Relaxed structures from a DFT study of these cases:
- W on Ga's site near the interface of amorphous Al2O3 on amorphous InGaZnO4
- W on Ga's site with added H near the interface of amorphous Al2O3 on amorphous InGaZnO4

They can include metastable forms and reference structures, such as a clean host or a free molecule. Learned potentials proposed many of the starting structures, and made any amorphous part.

A periodic cell (Al52Ga19HIn20O158WZn20, charge +4), relaxed in r2SCAN:
271
Lattice="11 0 0 0 11 0 0 0 25.6374" pbc="T T T"
O 7.566 9.5 0.246
Ga 8.314 3.745 0.307
O 0.289 9.943 0.26
In 2.594 3.947 0.533
O 5.701 7.187 0.635
Zn 6.972 0.282 0.712
Zn 3.583 0.535 0.708
Ga 5.719 5.304 1.044
In 9.417 9.119 1.02
O 9.009 5.31 1.088
In 3.594 7.507 1.072
O 5.887 3.256 1.184
In 10.973 6.162 1.155
O 1.421 7.737 1.159
O 3.871 5.372 1.393
O 9.107 2.642 1.598
O 3.209 2.192 1.735
Zn 10.992 2.931 1.651
O 3.306 9.903 1.734
O 0.471 1.01 1.779
Zn 1.444 9.648 1.854
O 0.972 4.486 2.179
O 5.792 0.312 2.382
O 8.779 10.664 2.418
O 9.643 7.574 2.493
Ga 5.677 2.142 2.559
O 6.425 5.584 2.831
Zn 8.491 5.823 2.913
Ga 10.349 0.357 3.052
O 4.313 7.735 3.065
Ga 2.833 2.014 3.499
Zn 8.8 2.907 3.46
O 0.352 9.762 3.493
In 4.236 9.904 3.591
O 0.988 6.713 3.74
O 7.099 2.147 3.799
Zn 4.938 4.761 3.848
O 4.572 2.733 3.979
Ga 1.305 4.875 3.977
Ga 10.681 8.005 3.954
In 7.346 10.965 4.047
Zn 2.833 7.13 4.121
In 6.134 7.388 4.126
O 9.439 4.525 4.227
O 1.618 3.019 4.369
O 2.94 0.465 4.52
O 10.068 1.502 4.482
O 6.028 9.432 4.479
O 3.199 5.228 4.576
O 8.04 6.926 4.86
Zn 1.5 10.106 5.046
O 2.903 8.8 5.096
Ga 5.847 2.5 5.435
O 6.293 4.3 5.417
O 8.685 10.053 5.417
Zn 0.128 2.948 5.642
O 10.681 8.197 5.771
O 6.657 0.967 5.947
O 0.83 4.876 5.917
In 8.353 5.047 5.882
O 5.31 6.944 6.006
In 9.742 0.518 6.376
In 2.793 4.117 6.39
In 8.655 8.241 6.5
Zn 2.943 0.923 6.61
Zn 0.324 6.549 6.663
O 0.735 10.739 6.708
O 4.332 2.578 6.753
In 3.824 8.082 6.832
Zn 5.727 5.333 7
O 1.688 2.455 7.135
O 9.864 2.588 7.14
O 4.218 10.372 7.118
O 9.424 6.329 7.268
In 6.432 10.738 7.544
O 1.718 7.625 7.593
O 3.899 5.324 7.72
O 7.443 4.498 7.799
O 7.12 8.782 7.822
Ga 0.777 9.246 7.804
O 8.495 0.44 8.077
In 8.162 2.614 8.505
Ga 4.465 2.325 8.616
O 10.108 9.052 8.647
O 6.205 1.779 8.728
In 0.38 2.817 8.745
Zn 8.736 5.581 8.905
O 4.233 8.217 8.887
Ga 3.827 10.112 8.937
O 3.386 0.957 9.188
O 1.948 9.661 9.235
Ga 4.247 5.39 9.496
Zn 2.129 7.671 9.649
In 6.281 8.108 9.616
O 9.663 3.977 9.691
O 5.633 10.277 9.747
O 5.936 6.023 9.85
In 9.586 10.884 9.783
O 0.223 1.086 9.87
O 4.275 3.567 9.993
O 1.538 4.032 10.01
O 8.297 7.05 10.201
Ga 9.89 8 10.239
O 0.323 6.905 10.309
Zn 1.925 0.301 10.454
Zn 6.387 0.991 10.505
O 8.262 1.459 10.465
O 3.172 6.369 10.617
Ga 2.804 3.323 11.147
In 0.126 5.064 11.189
Zn 7.147 5.576 11.271
O 9.827 9.494 11.353
O 2.925 9.891 11.664
Zn 4.731 10.273 11.711
O 2.4 1.692 11.822
In 9.1 2.528 11.943
O 5.977 8.753 11.871
O 5.691 0.839 12.278
O 8.114 4.397 12.335
Ga 3.812 6.227 12.299
O 10.888 3.351 12.359
O 3.213 4.498 12.546
O 5.73 6.235 12.686
O 10.261 0.824 12.867
Ga 1.055 1.443 13.03
Ga 10.575 9.879 13.048
O 0.4 5.58 13.306
O 0.741 8.367 13.25
Ga 2.451 9.199 13.276
O 3.671 7.642 13.414
O 7.965 7.636 13.401
W 6.28 7.846 13.446
H 6.538 10.421 13.442
Ga 6.042 1.865 13.712
O 7.907 2.084 13.797
O 5.881 3.654 13.906
O 1.337 10.76 13.909
Al 0.062 4.03 14.108
Al 7.718 4.076 14.05
Zn 4.023 4.037 14.166
O 6.285 9.886 14.214
O 1.17 2.648 14.336
Al 0.576 6.968 14.315
O 9.478 9.892 14.522
O 9.406 3.904 14.833
In 9.326 0.958 14.958
O 7.343 5.536 15.064
O 3.079 9.276 15.083
O 5.677 7.602 15.273
O 5.356 1.351 15.404
O 4.1 5.703 15.391
O 1.931 6.724 15.39
O 10.182 7.154 15.356
Al 3.588 7.536 15.352
Al 1.883 10.415 15.71
O 3.167 3.416 15.825
Al 6.18 10.823 15.799
Al 8.675 6.402 15.945
Al 9.832 8.855 15.897
O 0.686 4.313 15.991
Al 5.766 5.695 15.981
Al 1.375 2.52 16.116
Al 2.373 5.114 16.101
O 7.82 0.218 16.298
O 2.227 1.004 16.297
O 10.541 1.924 16.372
O 8.256 8.13 16.392
O 0.392 9.617 16.391
Al 4.641 2.659 16.521
Al 9.755 3.57 16.681
O 5.743 4.046 16.804
O 5.516 9.632 16.856
Al 6.63 8.209 17.057
O 8.062 2.753 17.21
O 8.88 5.131 17.171
O 3.801 7.643 17.261
O 6.55 6.402 17.452
Al 7.288 4.268 17.669
O 2.675 10.134 17.663
Al 7.878 1.118 17.849
O 2.454 5.242 17.841
Al 4.127 9.258 17.888
O 4.248 1.869 17.989
O 1.519 2.606 18.042
Al 0.905 9.562 18.139
Al 2.58 1.006 18.194
Al 2.697 6.867 18.433
O 10.288 3.501 18.488
O 1.333 7.922 18.579
O 6.44 0.508 18.653
Al 1.151 4.311 18.716
O 10.191 9.097 18.71
O 0.872 0.234 18.832
O 9.333 0.823 18.783
Al 10.879 1.81 18.765
O 6.84 8.502 18.793
O 0.1 5.728 18.935
Al 7.215 6.763 19.227
Al 9.453 5.022 19.303
O 7.485 4.694 19.361
O 8.941 6.79 19.399
Al 10.669 7.427 19.354
Al 5.072 1.46 19.552
O 4.552 9.289 19.637
Al 9.463 10.321 19.74
O 3.291 0.819 19.937
Al 6.376 9.944 19.861
O 3.474 6.718 19.994
O 1.913 4.241 20.374
O 5.95 6.351 20.385
O 0.479 1.941 20.485
O 5.979 2.762 20.476
O 7.972 10.254 20.579
Al 1.004 0.207 20.763
Al 6.144 4.584 20.835
Al 4.87 7.734 20.798
O 2.023 9.718 20.84
O 5.541 0.308 20.915
O 9.805 4.658 21.001
Al 3.732 10.377 21.021
Al 2.973 5.467 21.129
O 0.098 7.447 21.069
O 10.444 10.439 21.142
Al 1.34 3.004 21.535
O 6.236 8.757 21.47
O 4.396 4.553 21.671
Al 1.644 8.173 21.812
Al 6.611 1.63 21.856
Al 0.083 5.763 21.889
O 3.637 8.33 22.011
O 1.864 6.307 22.205
Al 7.601 9.62 22.192
O 8.27 2.334 22.275
O 7.195 4.848 22.318
Al 8.866 4.179 22.434
O 2.727 2.455 22.535
O 1.039 0.487 22.565
O 0.518 4.015 22.682
O 3.872 10.924 22.808
Al 10.625 10.271 22.919
O 6.99 0.106 23.045
Al 4.164 3.367 22.964
O 9.082 9.091 23.026
O 9.793 5.923 23.138
O 5.62 2.384 23.158
O 0.786 8.884 23.303
Al 2.499 0.866 23.355
O 5.034 6.476 23.548
Al 4.161 7.951 23.644
Al 6.586 5.786 23.705
Al 9.297 7.465 23.781
Al 5.357 10.852 23.786
Al 8.727 1.725 23.893
O 10.032 0.554 24.226
O 9.353 3.531 24.218
O 7.591 7.184 24.202
O 5.378 9.143 24.268
Al 0.132 3.966 24.364
O 4.083 3.491 24.729
O 2.855 8.088 24.791
O 2.178 0.554 25.016
Al 5.739 2.654 25.04
Al 1.065 8.42 25.031
O 6.71 4.625 25.087
O 7.522 1.97 25.197
O 1.04 5.184 25.233
O 10.297 7.68 25.24
Al 6.573 8.24 25.21
O 5.22 0.827 25.276
O 0.643 2.614 25.381
Al 0.475 0.778 25.535

A periodic cell (Al52Ga19HIn20O158WZn20, charge +4), relaxed in r2SCAN:
271
Lattice="11 0 0 0 11 0 0 0 25.6374" pbc="T T T"
O 7.56 9.479 0.229
O 0.285 9.921 0.226
Ga 8.309 3.746 0.284
In 2.593 3.912 0.54
O 5.693 7.172 0.627
Zn 6.965 0.261 0.682
Zn 3.563 0.529 0.699
Ga 5.697 5.289 1.03
In 9.421 9.103 0.982
O 9.041 5.276 1.133
In 3.586 7.501 1.06
O 1.417 7.732 1.149
O 5.842 3.235 1.156
In 0.008 6.133 1.185
O 3.852 5.364 1.376
O 9.101 2.62 1.547
Zn 10.99 2.889 1.633
O 3.326 9.876 1.698
O 0.457 0.972 1.753
O 3.149 2.162 1.754
Zn 1.461 9.67 1.809
O 1.002 4.397 2.233
O 5.8 0.279 2.358
O 8.798 10.635 2.385
Ga 5.667 2.107 2.522
O 9.693 7.562 2.459
O 6.432 5.563 2.805
Zn 8.471 5.894 2.884
O 4.335 7.727 3.042
Ga 10.36 0.316 3.051
Zn 8.764 2.912 3.381
Ga 2.835 2.007 3.536
O 0.407 9.749 3.467
In 4.274 9.891 3.55
O 7.097 2.133 3.745
O 1.061 6.663 3.685
Zn 4.982 4.719 3.848
O 4.589 2.713 3.935
Ga 10.774 7.974 3.885
Ga 1.428 4.845 3.995
In 7.397 10.945 4.026
Zn 2.9 7.103 4.147
In 6.135 7.371 4.116
O 9.517 4.391 4.337
O 10.067 1.512 4.429
O 6.073 9.414 4.447
O 2.961 0.42 4.496
O 1.684 2.974 4.574
O 3.254 5.198 4.578
O 8.093 6.89 4.74
O 2.965 8.781 5.092
Zn 1.504 10.011 5.071
O 8.838 10.087 5.338
Ga 5.903 2.466 5.396
Zn 10.826 3.215 5.416
O 6.342 4.282 5.382
O 10.781 8.178 5.689
O 6.74 0.928 5.885
In 8.342 5.09 5.875
O 0.906 4.891 5.973
O 5.321 6.916 5.985
In 9.858 0.555 6.361
In 2.811 4.015 6.406
In 8.764 8.259 6.377
Zn 3.066 0.851 6.509
O 4.415 2.517 6.612
Zn 0.409 6.593 6.693
O 0.853 10.777 6.729
In 3.889 8.126 6.844
Zn 5.724 5.282 6.974
O 10.071 2.59 7.148
O 9.478 6.358 7.226
O 4.228 10.375 7.194
In 6.526 10.759 7.525
O 1.76 7.709 7.626
O 7.192 8.737 7.609
O 2.251 2.404 7.724
O 3.921 5.285 7.699
O 7.503 4.509 7.76
Ga 0.902 9.371 7.941
O 8.582 0.501 8.04
Ga 4.277 2.297 8.539
In 8.152 2.615 8.494
O 6.146 1.872 8.608
O 10.199 9.136 8.685
In 0.462 2.788 8.802
Zn 8.8 5.579 8.871
O 4.345 8.192 8.884
Ga 4.032 10.068 9.065
In 6.419 8.057 9.432
O 2.089 9.663 9.355
Ga 4.293 5.368 9.475
O 3.776 0.84 9.597
O 5.973 10.219 9.551
O 9.645 3.956 9.703
Zn 2.152 7.641 9.656
O 6 5.991 9.782
In 9.575 10.946 9.827
O 0.303 1.028 9.898
O 4.242 3.558 9.96
O 1.508 4.07 10.096
O 8.346 7.072 10.148
Ga 9.933 8.04 10.225
O 0.337 6.912 10.332
Zn 6.16 1.045 10.374
O 8.165 1.458 10.448
Zn 2.074 0.311 10.53
O 3.239 6.385 10.595
Ga 2.831 3.358 11.171
In 0.075 5.067 11.221
Zn 7.146 5.655 11.278
O 9.742 9.496 11.379
O 6.151 8.888 11.731
H 6.896 9.506 11.67
O 3.096 9.915 11.794
O 2.358 1.75 11.872
In 8.998 2.571 11.9
O 5.565 1.153 12.18
Ga 3.86 6.284 12.283
O 10.8 3.338 12.387
O 8.108 4.484 12.353
Zn 4.751 10.489 12.367
O 3.263 4.557 12.546
O 5.76 6.471 12.615
O 10.176 0.826 12.845
Ga 0.947 1.493 12.992
Ga 10.537 9.897 13.058
O 0.7 8.356 13.247
O 0.356 5.573 13.321
Ga 2.401 9.182 13.294
O 3.68 7.661 13.453
O 7.911 7.845 13.583
W 6.231 8.016 13.585
Ga 6.043 1.951 13.702
O 7.892 2.156 13.79
O 1.266 10.77 13.881
O 5.881 3.744 13.954
Al 0.011 4.03 14.129
Al 7.707 4.143 14.066
O 5.925 9.888 14.076
Zn 4.006 4.073 14.181
O 1.118 2.651 14.34
Al 0.53 6.962 14.325
O 9.459 9.902 14.548
In 9.256 0.967 14.934
O 9.371 3.947 14.87
O 7.329 5.582 15.096
O 3.002 9.271 15.107
O 5.288 1.373 15.347
O 5.677 7.596 15.341
O 4.081 5.723 15.428
O 1.891 6.707 15.39
O 10.15 7.156 15.383
Al 3.525 7.534 15.384
Al 1.809 10.432 15.684
Al 6.055 10.787 15.664
O 3.136 3.421 15.819
Al 9.804 8.86 15.92
O 0.654 4.307 16.014
Al 5.75 5.691 16.017
Al 8.652 6.407 16.005
Al 1.33 2.514 16.113
Al 2.34 5.103 16.112
O 7.694 0.209 16.211
O 2.189 1 16.29
O 10.491 1.915 16.356
O 8.241 8.141 16.444
O 0.362 9.618 16.404
Al 4.607 2.655 16.509
Al 9.713 3.555 16.692
O 5.712 4.041 16.829
O 5.484 9.645 16.851
Al 6.608 8.231 17.092
O 8.021 2.722 17.203
O 8.837 5.112 17.213
O 3.761 7.654 17.271
O 6.52 6.417 17.486
Al 7.254 4.225 17.7
O 2.645 10.143 17.689
Al 7.815 1.068 17.794
O 2.429 5.236 17.85
Al 4.098 9.27 17.891
O 4.22 1.856 17.976
O 1.48 2.594 18.039
Al 0.886 9.554 18.145
Al 2.547 1.001 18.19
Al 2.671 6.861 18.44
O 10.246 3.479 18.493
O 1.305 7.911 18.582
O 6.407 0.491 18.666
O 9.285 0.783 18.729
Al 1.116 4.299 18.708
O 10.165 9.079 18.708
O 0.831 0.226 18.835
Al 10.831 1.79 18.761
O 6.817 8.511 18.82
O 0.062 5.715 18.917
Al 7.186 6.762 19.239
Al 9.419 5.011 19.299
O 7.453 4.675 19.381
O 8.91 6.78 19.413
Al 10.641 7.413 19.352
Al 5.043 1.454 19.546
O 4.525 9.287 19.642
Al 9.428 10.307 19.729
O 3.26 0.823 19.936
Al 6.347 9.952 19.874
O 3.453 6.709 19.994
O 1.88 4.233 20.368
O 5.928 6.347 20.401
O 0.436 1.93 20.484
O 5.949 2.754 20.472
O 7.947 10.258 20.588
Al 0.973 0.197 20.756
Al 6.12 4.574 20.837
Al 4.846 7.732 20.797
O 1.999 9.71 20.835
O 5.508 0.307 20.921
O 9.79 4.642 20.995
Al 3.703 10.378 21.012
Al 2.949 5.454 21.123
O 0.082 7.427 21.063
O 10.415 10.426 21.131
Al 1.311 2.99 21.526
O 6.208 8.757 21.48
O 4.371 4.542 21.667
Al 6.588 1.62 21.846
Al 1.628 8.158 21.805
Al 0.066 5.746 21.882
O 3.611 8.309 22.01
O 1.843 6.29 22.205
Al 7.582 9.61 22.194
O 8.249 2.322 22.267
O 7.176 4.832 22.319
Al 8.848 4.164 22.426
O 2.703 2.441 22.523
O 1.012 0.472 22.56
O 0.502 4.002 22.682
O 3.845 10.905 22.801
Al 10.603 10.251 22.907
O 6.971 0.097 23.046
Al 4.139 3.352 22.954
O 9.065 9.075 23.021
O 5.599 2.375 23.148
O 9.776 5.902 23.133
Al 2.476 0.853 23.343
O 0.766 8.866 23.289
O 5.022 6.456 23.554
Al 4.145 7.929 23.636
Al 6.577 5.774 23.701
Al 9.288 7.448 23.771
Al 5.333 10.83 23.773
Al 8.701 1.703 23.882
O 10.006 0.534 24.215
O 9.335 3.518 24.213
O 7.582 7.172 24.193
O 5.358 9.125 24.263
Al 0.117 3.95 24.363
O 4.064 3.471 24.72
O 2.837 8.062 24.777
O 2.163 0.545 25.006
Al 5.716 2.623 25.025
Al 1.052 8.393 25.014
O 6.721 4.628 25.096
O 7.497 1.954 25.183
O 10.293 7.647 25.229
Al 6.559 8.224 25.198
O 5.197 0.807 25.263
O 1.029 5.147 25.261
O 0.624 2.589 25.365
Al 0.454 0.757 25.511

A periodic cell (Al52Ga19HIn20O158WZn20, charge +4), relaxed in r2SCAN:
271
Lattice="11 0 0 0 11 0 0 0 25.6374" pbc="T T T"
O 7.567 9.498 0.249
Ga 8.314 3.743 0.306
O 0.289 9.941 0.26
In 2.595 3.948 0.532
O 5.699 7.185 0.629
Zn 6.971 0.28 0.712
Zn 3.581 0.541 0.709
Ga 5.72 5.304 1.042
In 9.419 9.119 1.021
O 9.009 5.311 1.081
In 3.595 7.507 1.071
O 5.89 3.258 1.184
In 10.974 6.161 1.153
O 1.423 7.737 1.158
O 3.872 5.373 1.392
O 9.11 2.644 1.598
O 3.204 2.196 1.733
Zn 10.997 2.932 1.651
O 3.309 9.905 1.731
O 0.47 1.01 1.777
Zn 1.447 9.65 1.852
O 0.973 4.489 2.18
O 5.797 0.316 2.385
O 8.783 10.662 2.423
O 9.647 7.572 2.492
Ga 5.691 2.146 2.561
O 6.429 5.588 2.829
Zn 8.492 5.823 2.907
Ga 10.352 0.358 3.054
O 4.32 7.738 3.062
Ga 2.841 2.021 3.5
Zn 8.813 2.91 3.463
O 0.357 9.764 3.492
In 4.243 9.91 3.585
O 0.997 6.717 3.741
O 7.11 2.152 3.799
Zn 4.944 4.765 3.851
O 4.581 2.737 3.975
Ga 1.31 4.878 3.978
Ga 10.686 8.005 3.951
Zn 2.842 7.134 4.123
In 6.139 7.392 4.127
In 7.352 10.968 4.052
O 9.447 4.534 4.22
O 1.623 3.023 4.367
O 2.945 0.471 4.519
O 10.077 1.504 4.485
O 6.032 9.435 4.479
O 3.206 5.232 4.578
O 8.044 6.932 4.865
Zn 1.503 10.109 5.044
O 2.912 8.81 5.088
Ga 5.855 2.506 5.435
O 6.301 4.307 5.417
O 8.689 10.059 5.425
Zn 0.148 2.946 5.652
O 10.686 8.203 5.765
O 6.663 0.971 5.943
O 0.838 4.883 5.92
In 8.367 5.054 5.879
O 5.312 6.951 6.007
In 9.755 0.52 6.38
In 2.803 4.132 6.398
In 8.663 8.245 6.502
Zn 2.953 0.93 6.603
O 4.335 2.583 6.743
Zn 0.338 6.563 6.661
O 0.748 10.746 6.711
In 3.839 8.111 6.823
Zn 5.742 5.342 7.001
O 1.698 2.462 7.136
O 9.881 2.589 7.148
O 4.231 10.384 7.127
O 9.438 6.337 7.271
In 6.446 10.75 7.548
O 1.731 7.642 7.588
O 3.921 5.314 7.735
O 7.467 4.499 7.79
O 7.128 8.791 7.824
Ga 0.794 9.263 7.819
O 8.508 0.444 8.081
In 8.173 2.616 8.498
Ga 4.469 2.335 8.605
O 6.211 1.788 8.698
O 10.125 9.062 8.656
In 0.395 2.808 8.754
Zn 8.755 5.579 8.904
O 4.232 8.232 8.879
Ga 3.843 10.13 8.951
O 3.392 0.972 9.191
O 1.964 9.67 9.248
Ga 4.297 5.388 9.507
Zn 2.169 7.672 9.635
In 6.268 8.111 9.603
O 9.669 3.973 9.715
O 5.99 6.022 9.82
O 5.65 10.291 9.765
In 9.582 10.89 9.799
O 0.227 1.083 9.882
O 4.3 3.565 9.998
O 1.557 4.029 10.006
O 8.342 7.061 10.208
Ga 9.935 8.009 10.245
O 0.364 6.91 10.313
Zn 1.938 0.298 10.47
Zn 6.364 1.05 10.497
O 8.251 1.466 10.468
O 3.209 6.373 10.615
Ga 2.827 3.314 11.141
In 0.167 5.07 11.195
Zn 7.241 5.694 11.281
O 9.856 9.5 11.363
O 2.962 9.898 11.676
Zn 4.78 10.312 11.731
O 2.381 1.698 11.822
O 5.824 8.581 11.796
In 9.1 2.571 11.913
O 5.501 1.022 12.183
Ga 3.811 6.244 12.306
O 10.897 3.356 12.365
O 8.106 4.421 12.357
O 3.201 4.506 12.543
O 5.717 6.15 12.705
O 10.238 0.845 12.875
Ga 1.031 1.462 13.023
Ga 10.588 9.892 13.061
H 5.838 5.31 13.213
O 0.407 5.583 13.314
O 0.757 8.366 13.255
Ga 2.461 9.211 13.276
O 3.729 7.662 13.43
O 7.856 7.749 13.448
W 6.221 8.197 13.552
Ga 6.019 1.868 13.67
O 7.874 2.109 13.786
O 5.846 3.7 13.876
O 1.322 10.765 13.901
Al 0.076 4.031 14.117
Al 7.75 4.041 14.072
Zn 3.925 3.957 14.173
O 6.225 9.909 14.206
O 1.201 2.659 14.335
Al 0.572 6.973 14.322
O 9.482 9.895 14.527
O 9.424 3.878 14.836
In 9.298 0.963 14.941
O 7.343 5.499 15.072
O 3.068 9.268 15.089
O 10.163 7.152 15.344
O 5.649 7.544 15.302
O 5.349 1.374 15.378
O 4.075 5.67 15.382
O 1.925 6.724 15.399
Al 3.584 7.519 15.367
Al 1.867 10.406 15.709
Al 6.161 10.832 15.769
O 3.155 3.395 15.858
Al 8.657 6.399 15.946
Al 9.821 8.852 15.898
O 0.686 4.309 15.997
Al 5.75 5.686 15.975
Al 1.368 2.508 16.122
Al 2.367 5.109 16.113
O 7.799 0.225 16.282
O 2.214 0.989 16.301
O 10.536 1.916 16.359
O 8.242 8.13 16.39
O 0.387 9.601 16.395
Al 4.643 2.651 16.531
Al 9.755 3.56 16.686
O 5.734 4.039 16.807
O 5.511 9.634 16.847
Al 6.614 8.199 17.058
O 8.057 2.754 17.205
O 8.887 5.128 17.169
O 3.801 7.635 17.271
O 6.559 6.382 17.452
Al 7.285 4.277 17.661
O 2.669 10.123 17.671
Al 7.87 1.115 17.84
O 2.452 5.237 17.852
Al 4.127 9.255 17.889
O 4.247 1.846 17.989
O 1.513 2.596 18.047
Al 0.901 9.552 18.142
Al 2.574 0.993 18.197
Al 2.694 6.861 18.444
O 10.284 3.492 18.491
O 1.328 7.912 18.584
O 6.44 0.5 18.657
Al 1.148 4.302 18.723
O 10.187 9.088 18.712
O 0.865 0.225 18.835
O 9.326 0.816 18.774
Al 10.874 1.802 18.771
O 6.827 8.491 18.791
O 0.096 5.718 18.941
Al 7.212 6.754 19.227
Al 9.449 5.014 19.305
O 7.485 4.684 19.359
O 8.937 6.783 19.4
Al 10.664 7.418 19.358
Al 5.069 1.448 19.556
O 4.549 9.283 19.638
Al 9.46 10.317 19.739
O 3.285 0.81 19.943
Al 6.372 9.937 19.861
O 3.472 6.713 20.002
O 1.913 4.233 20.378
O 5.947 6.341 20.384
O 0.474 1.935 20.488
O 5.975 2.754 20.477
O 7.97 10.243 20.576
Al 1.002 0.201 20.764
Al 6.142 4.575 20.834
Al 4.871 7.726 20.802
O 2.015 9.709 20.84
O 5.539 0.298 20.918
O 9.802 4.651 21.004
Al 3.727 10.363 21.027
Al 2.971 5.459 21.135
O 0.093 7.44 21.072
O 10.439 10.438 21.142
Al 1.337 2.997 21.538
O 6.237 8.748 21.47
O 4.396 4.545 21.673
Al 1.639 8.168 21.814
Al 6.609 1.623 21.856
Al 0.08 5.757 21.891
O 3.638 8.336 22.01
O 1.862 6.304 22.207
Al 7.6 9.614 22.191
O 8.267 2.33 22.275
O 7.192 4.843 22.318
Al 8.862 4.173 22.436
O 2.725 2.45 22.538
O 1.038 0.481 22.566
O 0.518 4.012 22.683
O 3.87 10.919 22.811
Al 10.622 10.267 22.919
O 6.991 0.102 23.045
Al 4.163 3.359 22.965
O 9.081 9.087 23.026
O 9.792 5.918 23.142
O 5.618 2.374 23.159
O 0.783 8.88 23.303
Al 2.497 0.861 23.356
O 5.034 6.479 23.537
Al 4.162 7.954 23.643
Al 6.583 5.785 23.701
Al 9.297 7.461 23.782
Al 5.357 10.853 23.786
Al 8.725 1.72 23.893
O 10.03 0.55 24.226
O 9.351 3.526 24.217
O 7.59 7.182 24.2
O 5.38 9.143 24.268
Al 0.13 3.965 24.365
O 4.084 3.489 24.729
O 2.855 8.088 24.79
O 2.175 0.553 25.018
Al 5.739 2.653 25.04
Al 1.065 8.419 25.032
O 6.708 4.623 25.084
O 7.522 1.968 25.198
O 1.04 5.182 25.232
O 10.297 7.679 25.241
Al 6.575 8.239 25.208
O 5.221 0.826 25.279
O 0.641 2.612 25.38
Al 0.472 0.777 25.535
